Relaxed surfaces of YHf3N4 (P63/mmc)

Miller indices refer to the conventional cell with roughly a = 3.3 Å, c = 21.5 Å. A slab's termination, or an adsorbate's site, needn't be the most stable one. Unless it was free, the lattice is the bulk crystal's, which may come from another functional.

A (0001) slab with N added as an adsorbate (24 Hf, 33 N and 8 Y atoms), relaxed in RPBE with the first 34 atoms held:
65
Lattice="3.2767 5.6755 0 -3.2767 5.6755 0 0 0 36.9988" pbc="T T F"
Y -1.638 6.796 6.584
Y 1.638 6.796 6.584
N 0 0.073 7.913
N 0 5.748 7.913
N -1.638 8.434 8.065
N 1.638 8.434 8.065
Hf -1.638 4.691 9.061
Hf 1.638 4.691 9.061
Hf 0 1.926 9.247
Hf 0 7.601 9.247
N 0 3.797 10.499
N -1.638 6.572 10.516
N 1.638 6.572 10.516
N 0 9.473 10.499
Hf 0 5.644 11.807
Hf -1.638 8.501 11.824
Hf 1.638 8.501 11.824
Hf 0 11.32 11.807
N 0 1.871 13.13
N -1.638 4.726 13.129
N 1.638 4.726 13.129
N 0 7.546 13.13
Hf 0 3.77 14.46
Hf -1.638 6.612 14.472
Hf 1.638 6.612 14.472
Hf 0 9.445 14.46
N 0 5.663 15.672
N -1.638 8.497 15.676
N 1.638 8.497 15.676
N 0 11.338 15.672
Y -1.638 4.721 17.247
Y 1.638 4.721 17.247
Y 0 1.883 17.252
Y 0 7.558 17.252
N 0.001 5.663 18.829
N -1.639 8.502 18.833
N 1.64 8.502 18.836
N 0 11.34 18.834
Hf 0.002 3.768 20.032
Hf -1.644 6.613 20.03
Hf 1.642 6.611 20.033
Hf 0 9.449 20.029
N 0 1.884 21.377
N -1.655 4.709 21.372
N 1.657 4.708 21.373
N 0.001 7.58 21.377
Hf -0.011 5.662 22.626
Hf 0.005 0.026 22.726
Hf -1.598 2.82 22.74
Hf 1.615 2.806 22.725
N -0.014 3.866 23.904
N -1.565 6.553 23.903
N 1.566 6.568 23.921
N 0.009 9.457 24.003
Hf 1.58 4.738 25.293
Hf 0.025 7.52 25.347
Hf -1.715 4.752 25.413
N -1.581 8.488 26.29
N -0.035 5.638 26.442
N 1.475 8.612 26.641
N -0.062 11.188 26.67
Hf 0 2.007 27.176
Y -0.457 9.355 28.068
Y -0.367 5.002 28.608
N 0.629 3.168 28.774

A (0001) slab with N added as an adsorbate (24 Hf, 33 N and 8 Y atoms), relaxed in RPBE with the first 34 atoms held:
65
Lattice="3.2767 5.6755 0 -3.2767 5.6755 0 0 0 36.9988" pbc="T T F"
Y -1.638 6.796 6.584
Y 1.638 6.796 6.584
N 0 0.073 7.913
N 0 5.748 7.913
N -1.638 8.434 8.065
N 1.638 8.434 8.065
Hf -1.638 4.691 9.061
Hf 1.638 4.691 9.061
Hf 0 1.926 9.247
Hf 0 7.601 9.247
N 0 3.797 10.499
N -1.638 6.572 10.516
N 1.638 6.572 10.516
N 0 9.473 10.499
Hf 0 5.644 11.807
Hf -1.638 8.501 11.824
Hf 1.638 8.501 11.824
Hf 0 11.32 11.807
N 0 1.871 13.13
N -1.638 4.726 13.129
N 1.638 4.726 13.129
N 0 7.546 13.13
Hf 0 3.77 14.46
Hf -1.638 6.612 14.472
Hf 1.638 6.612 14.472
Hf 0 9.445 14.46
N 0 5.663 15.672
N -1.638 8.497 15.676
N 1.638 8.497 15.676
N 0 11.338 15.672
Y -1.638 4.721 17.247
Y 1.638 4.721 17.247
Y 0 1.883 17.252
Y 0 7.558 17.252
N 0 5.66 18.834
N -1.638 8.502 18.833
N 1.638 8.502 18.833
N 0 11.336 18.834
Hf 0 3.774 20.034
Hf -1.638 6.607 20.033
Hf 1.638 6.607 20.034
Hf 0 9.45 20.034
N 0 1.887 21.368
N -1.639 4.711 21.367
N 1.638 4.712 21.366
N -0.001 7.563 21.369
Hf 0.002 5.669 22.664
Hf -1.639 8.487 22.69
Hf 1.638 8.487 22.689
Hf -0.002 11.345 22.664
N -0.002 3.737 23.981
N -1.639 6.645 24.013
N 1.638 6.638 24.015
N 0.002 9.412 23.981
Hf 1.638 4.744 25.304
Hf -1.638 4.76 25.287
Hf 0.007 1.856 25.47
Hf -0.007 7.531 25.468
N 0.003 5.609 26.392
N -0.004 11.284 26.392
N -1.638 2.92 26.539
N 1.639 2.861 26.511
Y -0.077 3.98 28.084
Y 0.078 9.652 28.081
N -1.638 4.243 29.348

A (0001) slab (24 Hf, 32 N and 8 Y atoms), relaxed in RPBE with the first 34 atoms held:
64
Lattice="3.2767 5.6755 0 -3.2767 5.6755 0 0 0 36.9988" pbc="T T F"
Y -1.638 6.796 6.584
Y 1.638 6.796 6.584
N 0 0.073 7.913
N 0 5.748 7.913
N -1.638 8.434 8.065
N 1.638 8.434 8.065
Hf -1.638 4.691 9.061
Hf 1.638 4.691 9.061
Hf 0 1.926 9.247
Hf 0 7.601 9.247
N 0 3.797 10.499
N -1.638 6.572 10.516
N 1.638 6.572 10.516
N 0 9.473 10.499
Hf 0 5.644 11.807
Hf -1.638 8.501 11.824
Hf 1.638 8.501 11.824
Hf 0 11.32 11.807
N 0 1.871 13.13
N -1.638 4.726 13.129
N 1.638 4.726 13.129
N 0 7.546 13.13
Hf 0 3.77 14.46
Hf -1.638 6.612 14.472
Hf 1.638 6.612 14.472
Hf 0 9.445 14.46
N 0 5.663 15.672
N -1.638 8.497 15.676
N 1.638 8.497 15.676
N 0 11.338 15.672
Y -1.638 4.721 17.247
Y 1.638 4.721 17.247
Y 0 1.883 17.252
Y 0 7.558 17.252
N 0 5.663 18.828
N -1.64 8.502 18.837
N 1.641 8.502 18.837
N 0 11.341 18.835
Hf 0 3.77 20.023
Hf -1.641 6.611 20.022
Hf 1.641 6.611 20.022
Hf 0 9.449 20.028
N 0 1.882 21.37
N -1.654 4.708 21.371
N 1.654 4.708 21.371
N 0 7.575 21.372
Hf 0 5.664 22.616
Hf 0 0.019 22.741
Hf -1.611 2.809 22.741
Hf 1.612 2.808 22.74
N 0 3.855 23.921
N -1.565 6.568 23.92
N 1.566 6.568 23.921
N 0.001 9.448 24.004
Hf -1.629 4.724 25.298
Hf 1.628 4.723 25.296
Hf 0 7.546 25.295
N 0 5.662 26.419
N -1.536 8.56 26.565
N 1.537 8.56 26.565
N 0.001 11.221 26.561
Hf 0 1.879 27.091
Y -0.001 9.446 28.016
Y 0.002 5.664 28.498

A (10-12) slab with N added as an adsorbate (48 Hf, 65 N and 16 Y atoms), relaxed in RPBE with the first 64 atoms held:
129
Lattice="6.5535 0 0 0 22.4287 0 0 0 30.9767" pbc="T T F"
N 0 17.123 6.784
N 3.277 17.123 6.784
Hf 1.638 17.963 7.704
Hf 4.915 17.963 7.704
Y 0 15.146 7.883
Y 3.277 15.146 7.883
N 1.638 13.425 8.433
N 4.915 13.425 8.433
N 0 19.187 9.008
N 3.277 19.187 9.008
Hf 0 12.147 9.201
Hf 3.277 12.147 9.201
N 1.638 16.454 9.198
N 4.915 16.454 9.198
N 1.638 10.592 9.663
N 4.915 10.592 9.663
Hf 1.638 20.067 10.233
Hf 4.915 20.067 10.233
Hf 0 9.199 10.363
Hf 3.277 9.199 10.363
Hf 0 17.333 10.476
Hf 3.277 17.333 10.476
N 1.638 7.661 10.696
N 4.915 7.661 10.696
Y 1.638 14.536 10.727
Y 4.915 14.536 10.727
N 0 12.814 11.218
N 3.277 12.814 11.218
N 0 21.191 11.322
N 3.277 21.191 11.322
Hf 0 6.208 11.353
Hf 3.277 6.208 11.353
N 1.638 18.475 11.634
N 4.915 18.475 11.634
N 1.638 4.726 11.671
N 4.915 4.726 11.671
Hf 1.638 11.444 11.922
Hf 4.915 11.444 11.922
N 0 15.766 12.036
N 3.277 15.766 12.036
Y 0 3.019 12.12
Y 3.277 3.019 12.12
N 0 9.904 12.362
N 3.277 9.904 12.362
Hf 1.638 22.296 12.491
Hf 4.915 22.296 12.491
Hf 0 19.497 12.927
Hf 3.277 19.497 12.927
Hf 1.638 8.429 12.98
Hf 4.915 8.429 12.98
Hf 1.638 16.75 13.231
Hf 4.915 16.75 13.231
N 0 6.835 13.332
N 3.277 6.835 13.332
Y 0 13.852 13.553
Y 3.277 13.852 13.553
N 0 0.839 13.666
N 3.277 0.839 13.666
Hf 1.638 5.293 13.958
Hf 4.915 5.293 13.958
N 1.638 20.666 13.987
N 4.915 20.666 13.987
N 1.638 12.125 14.102
N 4.915 12.125 14.102
N 0 3.837 14.375
N 3.277 3.837 14.375
Hf 0 10.66 14.523
Hf 3.277 10.671 14.524
N 3.277 17.734 14.48
N 0 17.763 14.458
N 1.637 15.143 14.801
N 4.917 15.143 14.801
Y 1.638 2.11 14.923
Y 4.916 2.11 14.923
N 1.638 9.121 15.147
N 4.915 9.121 15.147
Hf 0 21.638 15.25
Hf 3.277 21.647 15.247
Hf 0 7.529 15.502
Hf 3.277 7.533 15.496
Hf 1.627 18.901 15.542
Hf 4.927 18.901 15.542
Hf 3.277 16.148 15.948
N 1.639 6.051 16.115
N 4.915 6.051 16.115
Hf 0 15.926 16.153
N 1.639 0.201 16.439
N 4.915 0.201 16.439
Y 1.599 12.98 16.454
Y 4.954 12.98 16.454
Hf 0 4.51 16.555
Hf 3.277 4.511 16.554
N 0 11.152 16.769
N 3.277 11.193 16.846
N 0 19.92 16.842
N 3.277 19.907 16.853
Hf 1.643 9.735 17.131
Hf 4.91 9.735 17.131
N 1.65 17.226 17.141
N 4.904 17.226 17.141
N 0 14.262 17.237
N 1.639 3.145 17.257
N 4.914 3.145 17.257
Y 0 1.421 17.752
Y 3.277 1.418 17.752
N 0 8.279 17.786
N 3.277 8.275 17.78
Hf 1.642 21.059 18.001
Hf 4.912 21.059 18.001
Hf 1.637 6.744 18.119
Hf 4.917 6.744 18.119
Hf 0 18.333 18.241
Hf 3.277 18.327 18.25
N 0 5.357 18.82
N 3.277 5.358 18.818
Hf 1.638 3.807 19.277
Hf 4.916 3.807 19.277
N 0 21.933 19.282
N 3.277 21.938 19.284
N 1.637 19.206 19.47
N 4.917 19.206 19.47
N 0 2.528 20.046
N 3.277 2.532 20.047
Y 1.639 0.811 20.596
Y 4.915 0.811 20.596
Hf 0.001 20.426 20.775
Hf 3.278 20.427 20.777
N 1.639 21.265 21.696
N 4.916 21.265 21.696

A (10-10) slab with N added as an adsorbate (36 Hf, 49 N and 12 Y atoms), relaxed in RPBE with the first 54 atoms held:
97
Lattice="6.5535 0 0 0 21.6988 0 0 0 28.5428" pbc="T T F"
Y 0 16.274 6.499
Y 3.277 16.274 6.499
N 1.638 14.666 7.357
N 4.915 14.666 7.357
N 1.638 17.882 7.357
N 4.915 17.882 7.357
Hf 0 13.56 8.371
Hf 3.277 13.56 8.371
Hf 0 18.988 8.371
Hf 3.277 18.988 8.371
N 1.638 12.096 9.205
N 4.915 12.096 9.205
N 1.638 20.452 9.205
N 4.915 20.452 9.205
Y 1.638 16.274 9.262
Y 4.915 16.274 9.262
Hf 0 0 10.184
Hf 3.277 0 10.184
Hf 0 10.849 10.184
Hf 3.277 10.849 10.184
N 0 14.702 10.184
N 3.277 14.702 10.184
N 0 17.846 10.184
N 3.277 17.846 10.184
N 1.638 1.309 11.13
N 4.915 1.309 11.13
N 1.638 9.54 11.13
N 4.915 9.54 11.13
Hf 1.638 13.491 11.13
Hf 4.915 13.491 11.13
Hf 1.638 19.057 11.13
Hf 4.915 19.057 11.13
Hf 0 2.642 12.075
Hf 3.277 2.642 12.075
Hf 0 8.207 12.075
Hf 3.277 8.207 12.075
N 0 12.158 12.075
N 3.277 12.158 12.075
Y 0 16.274 12.075
Y 3.277 16.274 12.075
N 0 20.39 12.075
N 3.277 20.39 12.075
Hf 1.638 0 13.021
Hf 4.915 0 13.021
N 1.638 3.853 13.021
N 4.915 3.853 13.021
N 1.638 6.997 13.021
N 4.915 6.997 13.021
Hf 1.638 10.849 13.021
Hf 4.915 10.849 13.021
N 1.638 14.702 13.021
N 4.915 14.702 13.021
N 1.638 17.846 13.021
N 4.915 17.846 13.021
Y 0.003 5.425 13.773
Y 3.274 5.425 13.773
Hf 3.278 13.396 13.833
Hf 6.553 13.396 13.833
Hf 3.278 19.152 13.833
Hf 6.553 19.152 13.833
N 0.003 1.37 13.852
N 3.274 1.369 13.852
N 0.003 9.48 13.852
N 3.274 9.48 13.852
Hf 4.915 2.642 14.849
Hf 4.915 8.207 14.849
Hf 1.638 2.653 14.852
Hf 1.638 8.197 14.852
N 1.638 12.212 14.957
N 4.915 12.217 14.96
N 1.638 20.337 14.957
N 4.915 20.331 14.96
Hf 3.278 0.071 15.665
Hf 6.552 0.071 15.666
Hf 3.278 10.779 15.665
Hf 6.552 10.778 15.666
N 0.009 3.856 15.824
N 3.268 3.856 15.824
N 0.009 6.994 15.824
N 3.267 6.994 15.824
N 1.638 1.258 16.733
Y 4.915 5.425 16.691
N 1.639 9.591 16.733
N 4.915 1.258 16.753
Y 1.638 5.425 16.776
N 4.915 9.592 16.753
Hf 0.001 2.689 17.603
Hf 3.276 2.689 17.603
Hf 0.001 8.16 17.603
Hf 3.275 8.16 17.603
N 4.915 3.841 18.465
N 4.915 7.008 18.465
N 1.639 3.746 18.56
N 1.638 7.103 18.56
Y 3.408 5.425 19.727
Y 6.421 5.425 19.728
N 4.914 5.425 21.097

A (10-10) slab (24 Hf, 32 N and 8 Y atoms), relaxed in r2SCAN with the first 40 atoms held:
64
Lattice="3.2425 0 0 0 21.4892 0 0 0 31.2124" pbc="T T F"
N 1.621 1.296 12.33
N 1.621 9.448 12.33
Hf 1.621 13.36 12.33
Hf 1.621 18.874 12.33
Hf 0 2.615 13.266
Hf 0 8.13 13.266
N 0 12.041 13.266
Y 0 16.117 13.266
N 0 20.193 13.266
Hf 1.621 0 14.202
N 1.621 3.807 14.202
N 1.621 6.937 14.202
Hf 1.621 10.745 14.202
N 1.621 14.552 14.202
N 1.621 17.682 14.202
N 0 1.296 15.138
Y 0 5.372 15.138
N 0 9.448 15.138
Hf 0 13.36 15.138
Hf 0 18.874 15.138
Hf 1.621 2.615 16.074
Hf 1.621 8.13 16.074
N 1.621 12.041 16.074
Y 1.621 16.117 16.074
N 1.621 20.193 16.074
Hf 0 0 17.01
N 0 3.807 17.01
N 0 6.937 17.01
Hf 0 10.745 17.01
N 0 14.552 17.01
N 0 17.682 17.01
N 1.621 1.296 17.946
Y 1.621 5.372 17.946
N 1.621 9.448 17.946
Hf 1.621 13.36 17.946
Hf 1.621 18.874 17.946
Hf 0 2.615 18.882
Hf 0 8.13 18.882
N 0 12.041 18.882
N 0 20.193 18.882
Y 0 16.117 7.74
N 1.621 14.519 8.603
N 1.621 17.715 8.603
Hf 0 13.423 9.589
Hf 0 18.811 9.589
N 1.621 12.006 10.468
Y 1.621 16.117 10.478
N 1.621 20.228 10.468
N 0 14.527 11.372
N 0 17.706 11.372
Hf 0 10.807 11.517
Hf 0 21.426 11.517
Hf 1.621 0.063 19.696
Hf 1.621 10.682 19.696
N 1.621 3.783 19.84
N 1.621 6.962 19.84
N 0 1.261 20.744
Y 0 5.372 20.734
N 0 9.484 20.744
Hf 1.621 2.679 21.623
Hf 1.621 8.066 21.623
N 0 3.774 22.61
N 0 6.97 22.61
Y 1.621 5.372 23.473

A (10-15) slab (30 Hf, 40 N and 10 Y atoms), relaxed in r2SCAN with the first 25 atoms held:
80
Lattice="3.2425 0 0 1.6212 25.6694 0 0 0 26.7857" pbc="T T F"
Hf 1.621 7.318 11.313
Y 1.621 3.985 11.372
N 3.242 5.807 11.444
N 1.621 24.707 11.493
Hf 3.242 19.896 11.705
N 1.621 1.652 12.083
Hf 1.621 22.598 12.352
N 3.242 17.874 12.62
Hf 3.242 25.299 12.998
N 1.621 20.489 13.21
N 1.621 13.718 13.259
Y 3.242 15.54 13.331
Hf 3.242 12.208 13.39
Hf 3.242 8.995 13.527
N 1.621 10.592 13.452
N 1.621 7.398 13.602
Y 3.242 2.45 13.723
Hf 3.242 5.782 13.664
N 1.621 4.272 13.795
N 3.242 23.171 13.844
Hf 1.621 18.36 14.056
N 3.242 0.116 14.434
Hf 3.242 21.062 14.702
N 1.621 16.338 14.971
Hf 1.621 23.763 15.349
Hf 1.621 25.534 7.797
N 3.242 20.712 8.064
Hf 1.621 2.605 8.349
N 1.621 16.73 8.556
Y 3.242 18.589 8.584
N 1.621 23.636 8.681
N 1.621 13.636 8.753
Hf 3.242 15.267 8.792
Y 3.242 5.656 8.944
N 1.621 10.509 8.861
N 1.621 7.425 9.038
Hf 3.242 12.063 8.985
Hf 3.242 8.93 9.135
Hf 1.621 21.423 9.05
N 1.621 0.491 9.203
N 3.242 3.178 9.733
Hf 3.242 24.081 10.023
N 1.621 19.394 10.229
Hf 3.242 1.166 10.617
N 3.242 15.28 10.885
N 3.242 22.015 10.857
Y 1.621 17.093 10.998
N 3.242 12.153 11.126
Hf 1.621 13.747 11.074
Hf 1.621 10.557 11.204
N 3.242 8.942 11.276
N 3.242 18.97 15.535
N 3.242 12.178 15.662
Y 1.621 13.994 15.734
N 3.242 9.072 15.778
Hf 1.621 10.704 15.758
N 3.242 5.853 15.941
Hf 1.621 7.455 15.854
Y 1.621 0.922 16.04
Hf 1.621 4.251 15.971
N 1.621 21.641 16.112
N 3.242 2.726 16.166
Hf 3.242 16.861 16.365
N 3.242 24.312 16.779
N 3.242 14.852 17.343
Hf 1.621 19.506 17.313
N 1.621 17.34 17.768
Hf 3.242 9.076 17.922
N 1.621 10.594 18.034
Hf 3.242 22.283 17.995
Hf 3.242 5.953 18.074
N 1.621 7.5 18.198
Y 3.242 12.356 18.16
Hf 3.242 2.748 18.252
N 1.621 4.383 18.291
N 3.242 20.226 18.257
N 1.621 1.292 18.488
Y 1.621 25.116 18.461
Hf 1.621 15.456 18.593
N 1.621 23.025 18.959

A (10-18) slab (36 Hf, 48 N and 12 Y atoms), relaxed in r2SCAN:
96
Lattice="3.2425 0 0 0 31.0877 0 0 0 26.6259" pbc="T T F"
Y 0 18.288 7.684
N 0 4.982 7.796
N 0 20.397 7.787
Hf 1.621 6.216 8.006
Hf 1.621 29.178 7.969
N 0 7.889 8.203
N 1.621 27.165 8.407
Hf 1.621 9.37 8.591
N 0 10.916 8.679
Hf 1.621 25 8.655
Hf 1.621 20.78 8.945
Y 0 0.976 8.992
Hf 1.621 12.5 9.043
N 0 13.972 9.117
N 1.621 22.903 9.208
N 0 29.563 9.319
Y 1.621 15.75 9.436
N 1.621 18.45 9.416
N 1.621 2.689 9.57
Hf 0 4.144 9.679
Hf 0 27.404 9.881
N 1.621 5.805 10.088
N 0 25.203 10.26
Hf 0 7.393 10.492
Hf 0 23.013 10.571
N 1.621 8.977 10.665
N 0 20.804 10.829
Hf 0 18.531 10.94
Hf 0 10.536 10.988
N 1.621 12.077 11.081
Y 1.621 30.037 11.062
N 0 16.315 11.259
N 1.621 27.606 11.415
N 0 0.736 11.487
Y 0 13.856 11.536
Hf 1.621 2.201 11.739
Hf 1.621 25.463 11.856
N 0 3.806 12.015
N 1.621 23.196 12.218
Hf 1.621 5.379 12.337
Hf 1.621 20.955 12.446
N 1.621 18.708 12.59
N 0 6.922 12.699
Hf 1.621 16.439 12.773
Hf 1.621 8.534 12.898
N 0 10.036 13.149
Y 0 28.048 13.121
N 1.621 14.274 13.257
N 0 25.581 13.369
Y 1.621 11.806 13.505
N 1.621 29.819 13.477
Hf 0 0.232 13.727
N 1.621 1.845 13.927
Hf 0 23.416 13.853
N 0 21.147 14.036
Hf 0 18.9 14.18
Hf 0 3.388 14.289
N 0 16.659 14.408
N 1.621 4.961 14.611
Hf 0 14.391 14.769
Hf 0 6.566 14.887
N 1.621 8.031 15.139
Y 1.621 25.998 15.09
N 0 12.248 15.211
N 1.621 23.54 15.367
N 0 27.778 15.545
Y 0 9.818 15.564
Hf 1.621 29.318 15.638
Hf 1.621 21.323 15.686
N 1.621 19.051 15.797
N 0 30.878 15.961
Hf 1.621 1.374 16.134
Hf 1.621 16.841 16.055
N 1.621 14.652 16.366
N 0 2.962 16.538
Hf 1.621 12.45 16.745
Hf 1.621 4.623 16.947
N 0 6.078 17.056
N 0 21.405 17.21
Y 0 24.105 17.19
N 1.621 10.291 17.307
N 0 16.951 17.418
N 1.621 25.882 17.509
Y 1.621 7.79 17.634
Hf 0 27.354 17.583
Hf 0 19.074 17.681
N 1.621 28.938 17.947
Hf 0 14.854 17.971
Hf 0 30.485 18.035
N 0 12.69 18.219
N 1.621 0.878 18.423
Hf 0 2.55 18.62
Hf 0 10.676 18.657
N 1.621 3.785 18.83
N 1.621 19.458 18.839
Y 1.621 21.566 18.942

A (10-15) slab (30 Hf, 40 N and 10 Y atoms), relaxed in r2SCAN with the first 29 atoms held:
80
Lattice="3.2425 0 0 1.6212 25.6694 0 0 0 26.6753" pbc="T T F"
N 3.242 0.116 11.437
Hf 3.242 21.062 11.705
N 1.621 16.338 11.973
Hf 1.621 23.763 12.352
N 3.242 12.182 12.612
N 3.242 18.953 12.563
Hf 1.621 10.672 12.743
Y 1.621 14.004 12.684
N 3.242 9.056 12.806
Hf 1.621 7.459 12.88
Hf 1.621 4.246 13.017
N 3.242 5.862 12.955
Y 1.621 0.914 13.076
N 3.242 2.736 13.148
N 1.621 21.635 13.197
Hf 3.242 16.825 13.409
N 3.242 24.249 13.787
Hf 1.621 19.526 14.056
N 3.242 14.802 14.324
Hf 3.242 22.227 14.702
N 1.621 17.417 14.914
N 1.621 10.646 14.963
Y 3.242 12.468 15.035
Hf 3.242 9.136 15.094
Hf 3.242 5.923 15.231
N 1.621 7.52 15.156
N 1.621 4.326 15.306
Hf 3.242 2.71 15.368
Y 1.621 25.047 15.427
Hf 3.242 1.022 7.805
N 3.242 15.178 7.894
Y 1.621 16.995 7.937
N 3.242 12.077 8.117
N 3.242 21.886 8.131
N 3.242 8.96 8.216
Hf 1.621 13.722 8.153
Y 1.621 4.098 8.253
Hf 1.621 10.507 8.334
N 3.242 5.87 8.373
Hf 1.621 7.381 8.485
N 1.621 24.792 8.621
Hf 3.242 19.952 8.717
N 1.621 1.618 9.06
Hf 1.621 22.685 9.077
N 3.242 17.826 9.581
Hf 3.242 25.288 10.042
N 1.621 13.72 10.234
N 1.621 20.476 10.233
Hf 3.242 12.199 10.442
Y 3.242 15.549 10.35
N 1.621 10.605 10.457
N 1.621 7.384 10.627
Hf 3.242 9.004 10.562
Y 3.242 2.46 10.672
Hf 3.242 5.751 10.651
N 1.621 4.279 10.755
N 3.242 23.153 10.836
Hf 1.621 18.309 10.992
N 1.621 1.189 15.531
N 3.242 20.123 15.529
Hf 1.621 15.312 15.801
N 1.621 22.733 16.17
Hf 3.242 18.069 16.377
N 1.621 13.307 16.647
N 3.242 16.013 17.203
Hf 1.621 7.519 17.286
N 3.242 8.983 17.328
Hf 1.621 4.394 17.441
Hf 1.621 20.721 17.353
Hf 1.621 1.192 17.633
N 3.242 5.95 17.565
N 3.242 2.82 17.674
N 1.621 18.513 17.722
Y 1.621 10.866 17.761
Y 3.242 23.552 17.831
N 1.621 25.398 17.869
Hf 3.242 13.744 18.098
N 3.242 21.424 18.339
Hf 1.621 16.625 18.594
N 3.242 11.913 18.741

A (10-14) slab (30 Hf, 40 N and 10 Y atoms), relaxed in r2SCAN:
80
Lattice="3.2425 0 0 0 24.2477 0 0 0 28.7819" pbc="T T F"
N 0 15.327 7.795
N 1.621 18.202 8.284
Y 0 13.287 8.532
N 1.621 11.481 8.723
Hf 1.621 16.156 8.669
Hf 0 10.072 9.139
N 1.621 8.459 9.273
Hf 0 18.871 9.265
Hf 0 6.939 9.644
N 1.621 5.395 9.655
Hf 1.621 21.729 9.851
N 1.621 2.344 10.024
Hf 0 3.859 10.023
Y 0 0.582 10.051
N 1.621 14.301 10.115
N 0 17.014 10.53
N 1.621 19.738 10.884
Y 1.621 12.099 11.128
N 0 22.38 11.122
N 0 10.303 11.221
Hf 0 14.969 11.451
Hf 1.621 8.813 11.583
N 0 7.232 11.759
Hf 1.621 17.75 11.887
Hf 1.621 5.656 11.989
N 0 4.043 12.148
Hf 1.621 2.407 12.297
Hf 0 20.475 12.261
N 0 0.95 12.516
N 0 13.087 12.629
Y 1.621 23.377 12.616
N 1.621 15.729 12.934
N 0 18.438 13.336
Y 0 10.815 13.621
N 1.621 21.111 13.646
N 1.621 9.004 13.791
Hf 0 7.502 14.013
Hf 1.621 13.686 14.013
N 1.621 5.914 14.256
Hf 0 4.319 14.391
Hf 0 16.443 14.391
N 1.621 2.725 14.526
Hf 0 1.137 14.769
Hf 1.621 19.2 14.769
N 1.621 23.882 14.991
N 1.621 11.775 15.136
Y 0 22.071 15.161
N 0 14.448 15.446
N 1.621 17.157 15.848
Y 1.621 9.509 16.166
N 0 19.799 16.153
N 0 7.689 16.266
Hf 1.621 6.232 16.485
Hf 0 12.411 16.521
N 0 4.595 16.634
Hf 1.621 2.983 16.793
Hf 1.621 15.136 16.895
N 0 1.406 17.023
Hf 1.621 24.073 17.198
Hf 0 17.918 17.331
N 0 22.583 17.561
N 0 10.506 17.66
Y 1.621 20.787 17.654
N 1.621 13.148 17.898
N 0 15.872 18.252
Y 0 8.056 18.731
N 1.621 18.585 18.667
Hf 0 4.78 18.759
N 1.621 6.294 18.758
Hf 1.621 11.157 18.931
Hf 0 1.7 19.138
N 1.621 3.244 19.127
N 1.621 0.179 19.509
Hf 0 14.015 19.517
Hf 0 22.814 19.643
Hf 1.621 16.73 20.113
N 1.621 21.405 20.059
Y 0 19.599 20.25
N 1.621 14.684 20.498
N 0 17.559 20.986

A (0001) slab with Y beyond the crystal's formula (6 Hf, 8 N and 3 Y atoms), relaxed in r2SCAN:
17
Lattice="3.2425 0 0 -1.6212 2.8081 0 0 0 36.7892" pbc="T T F"
Y 1.621 0.936 7.691
N 0 0 9.217
Hf 0 1.872 10.382
N 1.621 0.936 11.732
Hf 0 0 13.03
N 0 1.872 14.312
Hf 1.621 0.936 15.636
N 0 0 16.834
Y 0 1.872 18.395
N 0 0 19.955
Hf 1.621 0.936 21.153
N 0 1.872 22.477
Hf 0 0 23.759
N 1.621 0.936 25.057
Hf 0 1.872 26.407
N 0 0 27.573
Y 1.621 0.936 29.098

A (0001) slab with Hf3N4 beyond the crystal's formula (9 Hf, 12 N and 2 Y atoms), relaxed in r2SCAN:
23
Lattice="3.2425 0 0 -1.6212 2.8081 0 0 0 44.4042" pbc="T T F"
N 0 0 7.864
Hf 0 1.872 8.598
N 1.621 0.936 10.267
Hf 0 0 11.442
N 0 1.872 12.732
Hf 1.621 0.936 14.088
N 0 0 15.275
Y 0 1.872 16.828
N 0 0 18.389
Hf 1.621 0.936 19.593
N 0 1.872 20.905
Hf 0 0 22.202
N 1.621 0.936 23.5
Hf 0 1.872 24.811
N 0 0 26.015
Y 1.621 0.936 27.576
N 0 0 29.129
Hf 0 1.872 30.316
N 1.621 0.936 31.672
Hf 0 0 32.962
N 0 1.872 34.137
Hf 1.621 0.936 35.806
N 0 0 36.54

A (0001) slab with Hf3N2 beyond the crystal's formula (9 Hf, 10 N and 2 Y atoms), relaxed in r2SCAN:
21
Lattice="3.2425 0 0 -1.6212 2.8081 0 0 0 42.0194" pbc="T T F"
Hf 1.621 0.936 7.699
N 0 1.872 8.999
Hf 0 0 10.204
N 1.621 0.936 11.554
Hf 0 1.872 12.898
N 0 0 14.05
Y 1.621 0.936 15.628
N 0 0 17.211
Hf 0 1.872 18.392
N 1.621 0.936 19.707
Hf 0 0 21.01
N 0 1.872 22.313
Hf 1.621 0.936 23.627
N 0 0 24.808
Y 0 1.872 26.391
N 0 0 27.969
Hf 1.621 0.936 29.122
N 0 1.872 30.466
Hf 0 0 31.815
N 1.621 0.936 33.02
Hf 0 1.872 34.32
